Relaxed structures from a DFT study of interstitial Cl in amorphous In-Ga-Zn oxide (In:Ga:Zn = 3:1:1)

They can include metastable forms and reference structures, such as a clean host or a free molecule. Learned potentials proposed many of the starting structures, and made any amorphous part.

A periodic cell (ClGa14In42O98Zn14, charge -1), relaxed in r2SCAN:
169
Lattice="13.011 0 0 0 13.011 0 0 0 13.011" pbc="T T T"
Zn 1.18 8.098 0.165
O 5.12 9.778 0.157
In 6.188 0.836 0.465
In 1.291 2.834 0.543
O 12.663 9.27 0.491
O 2.576 4.583 0.731
Ga 3.62 10.829 0.822
In 8.87 11.32 0.783
In 11.197 3.557 0.861
Zn 6.57 8.681 0.897
O 12.654 0.126 0.96
In 4.349 3.483 1.059
O 6.169 5.085 1.109
In 0.195 11.216 1.212
In 7.597 3.507 1.35
Cl 12.62 5.764 1.288
Zn 10.88 8.822 1.311
O 2.196 11.886 1.423
O 9.432 4.645 1.523
O 10.124 1.787 1.611
O 10.748 10.873 1.59
O 4.898 12.351 1.561
O 8.024 9.605 1.728
O 7.754 12.856 1.731
O 5.859 2.346 1.863
O 1.906 7.707 1.91
O 2.694 2.178 2.093
O 12.848 2.728 2.078
Zn 11.732 0.948 2.352
In 2.133 5.786 2.425
O 5.837 7.724 2.519
O 3.504 9.922 2.595
In 3.202 0.2 2.667
Ga 5.712 5.906 2.733
O 4.07 4.997 2.923
Zn 8.902 1.183 2.969
O 10.473 8.668 3.224
O 0.123 10.464 3.183
In 6.33 12.221 3.237
O 7.969 3.109 3.325
Ga 4.867 9.042 3.374
In 1.752 9.098 3.488
In 8.229 8.862 3.71
In 10.954 10.732 3.688
In 1.263 2.568 3.759
In 9.628 4.294 3.908
O 6.17 10.251 3.915
O 1.5 4.597 3.954
O 8.765 6.588 4.013
O 11.763 12.833 3.964
O 11.426 5.25 4.052
Zn 10.693 7.035 4.133
O 4.715 0.226 4.163
O 1.708 0.455 4.281
O 8.97 10.781 4.332
O 7.791 0.297 4.434
O 6.113 5.361 4.438
O 9.974 2.187 4.54
O 1.552 7.345 4.714
In 0.512 11.831 4.898
In 4.361 4.294 4.955
In 0.182 5.713 5.109
O 4.314 8.576 5.078
In 7.724 2.253 5.245
O 3.118 2.57 5.276
O 1.571 10.098 5.406
In 11.345 1.106 5.636
Ga 4.467 1.246 5.628
O 0.051 2.455 5.581
In 7.569 6.185 5.718
O 7.335 8.383 5.663
Ga 8.366 11.864 5.688
O 8.538 4.206 5.823
O 11.88 7.349 5.765
O 11.773 10.641 5.763
O 5.698 2.629 5.969
In 5.672 9.852 6.088
In 2.97 7.564 6.312
In 0.031 9.005 6.348
O 6.62 11.759 6.332
O 3.603 5.513 6.434
In 1.687 1.3 6.504
O 9.883 12.736 6.465
O 0.111 12.941 6.813
O 3.545 0.392 7.002
O 0.698 5.174 7.035
O 10.917 4.764 7.174
O 8.936 10.538 7.221
O 8.046 2.014 7.339
Ga 10.702 11.002 7.273
Ga 9.464 3.637 7.359
O 8.974 6.759 7.354
O 10.808 2.196 7.502
In 12.533 3.521 7.544
O 6.524 5.438 7.451
In 11.063 6.734 7.589
O 1.368 8.058 7.59
O 4.058 10.384 7.608
In 8.285 8.684 7.678
In 2.508 4.513 7.915
O 11.306 9.112 7.869
In 6.449 3.338 7.982
O 4.306 7.569 7.987
O 1.464 2.665 8.109
O 6.431 9.491 8.121
Zn 6.756 11.451 8.244
Ga 3.65 12.058 8.314
In 9.494 0.755 8.356
Ga 5.017 5.947 8.454
O 4.514 4.107 8.716
Zn 0.019 12.6 8.797
O 8.494 4.057 8.903
Ga 4.657 9.137 8.926
O 11.006 11.998 8.859
O 1.98 12.02 9.178
In 7.993 6 9.339
O 5.246 12.22 9.342
O 8.07 12.472 9.266
O 11.912 6.935 9.538
O 2.414 5.763 9.59
In 1.477 7.674 9.614
Ga 11.596 8.79 9.639
O 12.418 3.752 9.659
O 8.801 7.897 9.676
O 6.032 6.386 9.933
Zn 6.553 0.564 10.039
O 6.337 2.461 9.96
O 3.275 1.841 10.143
O 3.03 9.028 10.107
O 12.714 0.912 10.19
In 1.246 2.388 10.248
O 0.241 9.371 10.241
O 9.508 1.697 10.286
Zn 11.245 2.451 10.449
O 5.455 9.242 10.625
In 9.499 11.659 10.567
Ga 4.658 2.879 10.72
Zn 8.184 3.12 10.835
O 10.528 9.777 10.799
In 1.956 10.776 10.899
In 12.528 5.384 11.047
O 7.964 5.036 11.449
In 5.778 11.073 11.485
O 1.008 6.861 11.631
In 8.707 8.637 11.586
O 1.109 3.977 11.679
In 2.702 5.478 11.722
Zn 3.288 0.585 11.752
O 4.561 4.383 11.769
Ga 4.032 8.72 11.83
Zn 12.13 10.07 11.85
O 6.689 12.84 11.796
O 8.025 10.547 11.851
O 0.256 11.634 11.892
O 3.69 11.742 11.898
In 6 5.959 11.995
Ga 12.764 0.458 12.143
O 10.856 4.742 12.069
O 1.488 1.285 12.197
O 11.624 2.058 12.349
O 4.12 6.974 12.306
O 10.037 12.452 12.351
O 4.575 1.891 12.482
Zn 9.663 1.283 12.675
O 7.955 2.293 12.704
O 7.395 7.385 12.706
O 2.503 9.541 12.676
In 9.286 5.932 12.864
O 10.161 7.792 12.851

A periodic cell (ClGa14In42O98Zn14, charge -1), relaxed in HSE06:
169
Lattice="13.011 0 0 0 13.011 0 0 0 13.011" pbc="T T T"
Zn 1.167 8.101 0.164
O 5.112 9.78 0.162
In 6.196 0.834 0.482
O 12.66 9.294 0.478
In 1.316 2.861 0.552
O 2.615 4.583 0.724
In 11.209 3.537 0.837
Ga 3.615 10.82 0.831
In 8.849 11.298 0.789
O 12.623 0.085 0.938
Zn 6.563 8.664 0.913
In 4.367 3.482 1.084
O 6.163 5.072 1.115
In 0.22 11.211 1.207
Cl 12.629 5.702 1.28
Zn 10.883 8.832 1.313
In 7.609 3.517 1.357
O 2.206 11.891 1.431
O 9.447 4.627 1.502
O 10.142 1.786 1.633
O 10.716 10.874 1.6
O 4.894 12.362 1.575
O 7.741 12.836 1.74
O 8.004 9.605 1.752
O 5.883 2.352 1.861
O 1.849 7.685 1.928
O 2.704 2.186 2.101
O 12.869 2.705 2.062
Zn 11.756 0.933 2.349
In 2.145 5.775 2.408
O 5.766 7.718 2.505
O 3.482 9.896 2.594
In 3.2 0.209 2.669
Ga 5.702 5.907 2.73
O 4.064 4.997 2.946
Zn 8.893 1.147 2.962
O 10.527 8.68 3.228
O 0.138 10.48 3.173
O 8.013 3.084 3.32
In 6.313 12.225 3.251
Ga 4.853 9.049 3.391
In 1.733 9.094 3.49
In 8.245 8.88 3.729
In 10.97 10.728 3.686
In 1.271 2.577 3.764
In 9.716 4.161 3.918
O 1.443 4.609 3.91
O 6.149 10.264 3.921
O 8.716 6.739 4.008
O 11.779 12.824 3.975
O 11.397 5.255 4.078
Zn 10.654 7.035 4.142
O 4.706 0.243 4.161
O 1.709 0.463 4.279
O 8.993 10.774 4.348
O 7.777 0.292 4.445
O 6.133 5.352 4.421
O 9.989 2.127 4.554
O 1.534 7.37 4.736
In 0.52 11.834 4.9
In 4.39 4.308 4.972
In 0.182 5.734 5.1
O 4.304 8.595 5.096
In 7.722 2.249 5.242
O 3.121 2.596 5.272
O 1.547 10.099 5.399
Ga 4.453 1.263 5.621
O 0.051 2.448 5.579
In 11.366 1.076 5.658
In 7.587 6.195 5.692
O 7.306 8.4 5.694
Ga 8.373 11.852 5.696
O 8.584 4.212 5.783
O 11.875 7.343 5.776
O 11.782 10.643 5.772
O 5.704 2.628 5.961
In 5.677 9.85 6.097
In 2.964 7.579 6.315
In 0.027 8.998 6.347
O 6.634 11.739 6.336
O 3.573 5.532 6.397
In 1.684 1.321 6.504
O 9.879 12.732 6.481
O 0.124 12.953 6.81
O 3.532 0.404 6.99
O 0.693 5.15 7.001
O 10.912 4.764 7.243
O 8.947 10.521 7.23
O 8.05 2.04 7.326
Ga 10.706 10.991 7.283
Ga 9.458 3.637 7.355
O 6.53 5.435 7.397
O 8.972 6.776 7.352
O 10.81 2.196 7.492
In 12.533 3.523 7.549
In 11.053 6.74 7.59
O 1.365 8.059 7.591
O 4.064 10.392 7.608
In 8.26 8.686 7.678
In 2.505 4.538 7.897
O 11.327 9.114 7.873
In 6.444 3.353 7.982
O 4.291 7.564 8
O 1.476 2.684 8.105
O 6.423 9.495 8.139
In 9.488 0.761 8.35
Zn 6.744 11.455 8.251
Ga 3.648 12.066 8.302
Ga 5.051 5.956 8.419
O 4.513 4.141 8.656
Zn 0.025 12.6 8.801
O 8.462 4.069 8.882
Ga 4.647 9.144 8.924
O 11.004 11.998 8.862
O 1.987 12.007 9.174
In 8.018 6.005 9.338
O 5.238 12.239 9.325
O 8.079 12.474 9.27
O 11.893 6.93 9.535
O 2.35 5.746 9.588
In 1.48 7.677 9.612
Ga 11.599 8.783 9.64
O 12.444 3.742 9.663
O 8.788 7.899 9.678
O 6.061 6.363 9.907
Zn 6.549 0.555 10.044
O 6.324 2.46 9.953
O 3.019 9.027 10.107
O 12.752 0.923 10.196
O 9.511 1.724 10.249
O 3.276 1.861 10.171
In 1.261 2.409 10.248
O 0.241 9.356 10.245
Zn 11.262 2.433 10.445
O 5.426 9.266 10.626
In 9.485 11.638 10.564
Ga 4.674 2.857 10.765
Zn 8.184 3.12 10.837
O 10.527 9.773 10.795
In 1.968 10.774 10.893
In 12.549 5.378 11.031
O 7.986 5.046 11.449
In 5.765 11.068 11.509
O 1.011 6.851 11.63
In 8.695 8.624 11.586
O 1.123 3.98 11.688
O 4.572 4.394 11.746
In 2.711 5.475 11.704
Zn 3.284 0.591 11.777
Ga 4.025 8.723 11.831
Zn 12.137 10.096 11.832
O 8.014 10.527 11.85
O 6.648 12.837 11.808
O 0.282 11.643 11.872
O 3.681 11.742 11.9
In 6.008 5.96 11.972
Ga 12.794 0.465 12.143
O 10.886 4.747 12.061
O 1.493 1.309 12.222
O 11.61 2.038 12.347
O 4.125 6.97 12.264
O 9.972 12.436 12.346
O 4.584 1.9 12.509
Zn 9.667 1.268 12.703
O 7.963 2.297 12.719
O 7.375 7.385 12.692
O 2.504 9.538 12.676
In 9.315 5.917 12.854
O 10.128 7.789 12.865

A periodic cell (Ga14In42O98Zn14), relaxed in r2SCAN:
168
Lattice="13.011 0 0 0 13.011 0 0 0 13.011" pbc="T T T"
Zn 1.072 8.142 0.105
O 5.091 9.763 0.15
In 6.126 0.826 0.473
In 1.296 2.837 0.514
O 12.583 9.344 0.451
O 2.517 4.643 0.77
Ga 3.582 10.767 0.835
In 8.825 11.348 0.767
In 11.132 3.439 0.859
Zn 6.544 8.688 0.906
O 12.737 0.203 0.972
In 4.317 3.507 1.045
O 6.183 5.086 1.107
In 0.154 11.249 1.211
In 7.576 3.484 1.339
Zn 10.821 8.929 1.308
O 9.428 4.6 1.527
O 2.18 11.79 1.515
O 10.089 1.689 1.575
O 10.708 10.972 1.618
O 4.855 12.308 1.571
O 7.997 9.634 1.719
O 7.701 12.867 1.725
O 5.818 2.355 1.856
O 1.337 7.545 1.904
O 12.822 2.847 2.003
O 2.666 2.169 2.065
Zn 11.67 0.874 2.337
In 2.237 5.86 2.522
O 3.417 9.627 2.498
O 5.896 7.716 2.563
In 3.186 0.2 2.655
Ga 5.777 5.894 2.748
O 4.11 5.01 2.931
Zn 8.869 1.186 2.97
O 10.412 8.708 3.216
O 0.053 10.464 3.173
In 6.312 12.217 3.241
O 7.974 3.103 3.309
In 1.611 9.02 3.428
Ga 4.834 8.991 3.403
In 1.233 2.547 3.721
In 8.191 8.88 3.695
In 10.903 10.762 3.71
O 11.484 5.306 3.841
In 9.645 4.328 3.892
O 1.458 4.557 3.879
O 6.1 10.252 3.907
O 8.801 6.53 4.008
O 11.751 12.834 3.971
Zn 10.707 7.063 4.082
O 4.697 0.223 4.155
O 1.685 0.448 4.257
O 8.915 10.802 4.335
O 7.768 0.317 4.438
O 6.147 5.326 4.447
O 9.996 2.215 4.51
O 1.725 7.205 4.581
In 0.508 11.81 4.879
In 4.391 4.268 4.969
In 0.188 5.697 5.048
O 4.356 8.539 5.122
In 7.71 2.28 5.23
O 3.114 2.558 5.255
O 1.524 10.023 5.354
In 11.335 1.116 5.63
Ga 4.459 1.233 5.627
O 0.042 2.456 5.561
O 7.36 8.378 5.644
In 7.593 6.182 5.717
O 11.929 7.354 5.704
Ga 8.332 11.888 5.693
O 8.545 4.205 5.808
O 11.746 10.658 5.775
O 5.686 2.624 5.978
In 5.674 9.856 6.087
In 2.973 7.542 6.3
O 6.591 11.77 6.338
O 3.623 5.495 6.432
In 13 9.04 6.403
In 1.682 1.307 6.481
O 9.861 12.749 6.455
O 0.116 12.933 6.788
O 3.527 0.379 6.994
O 10.934 4.758 7.045
O 0.701 5.18 6.988
O 8.909 10.552 7.234
O 8.038 2.028 7.325
Ga 9.477 3.639 7.337
Ga 10.67 11.024 7.271
O 8.996 6.757 7.353
O 10.807 2.197 7.513
In 12.538 3.529 7.513
O 6.542 5.43 7.453
In 11.091 6.718 7.531
O 1.357 8.035 7.559
O 4.042 10.374 7.607
In 8.292 8.682 7.672
In 2.506 4.534 7.91
O 11.276 9.084 7.858
In 6.449 3.339 7.986
O 4.265 7.534 8.035
O 1.46 2.68 8.093
O 6.42 9.466 8.108
In 9.454 0.757 8.337
Zn 6.726 11.435 8.251
Ga 3.63 12.05 8.311
Ga 5.054 5.944 8.466
O 4.507 4.124 8.748
Zn 0.012 12.587 8.767
O 8.538 4.056 8.901
Ga 4.638 9.129 8.92
O 10.991 12.005 8.851
O 1.959 12.006 9.172
O 8.032 12.479 9.255
In 8.048 5.997 9.35
O 5.219 12.209 9.351
O 11.893 6.904 9.508
O 12.36 3.751 9.635
O 2.296 5.732 9.61
In 1.452 7.677 9.599
Ga 11.548 8.753 9.638
O 8.805 7.909 9.674
Zn 6.518 0.566 10.042
O 6.338 2.474 9.965
O 6.08 6.337 9.953
O 3.298 1.825 10.115
O 3.001 9.021 10.108
O 12.727 0.914 10.152
In 1.274 2.373 10.219
O 0.199 9.357 10.226
O 9.48 1.671 10.278
Zn 11.253 2.352 10.347
In 9.455 11.642 10.536
O 5.431 9.233 10.617
Ga 4.649 2.897 10.712
Zn 8.179 3.124 10.823
O 10.486 9.772 10.77
In 1.927 10.768 10.898
In 12.577 5.359 10.98
O 8.092 5.056 11.467
In 5.743 11.069 11.482
In 8.664 8.637 11.588
Zn 3.288 0.571 11.723
O 1.138 3.959 11.65
In 2.695 5.497 11.741
O 0.979 6.851 11.652
O 4.556 4.386 11.798
Ga 4.01 8.708 11.821
Zn 12.066 10.142 11.805
O 7.983 10.551 11.837
O 6.646 12.844 11.802
O 0.237 11.66 11.889
O 3.647 11.723 11.909
In 6.024 5.952 12.012
Ga 12.758 0.478 12.126
O 1.485 1.286 12.163
O 11.558 2.035 12.284
O 4.126 6.969 12.315
O 10.031 12.417 12.319
O 11.183 4.989 12.448
O 4.536 1.897 12.48
Zn 9.604 1.244 12.592
O 7.936 2.296 12.681
O 7.385 7.385 12.73
O 2.466 9.506 12.676
In 9.342 5.963 12.934
O 10.129 7.851 12.879
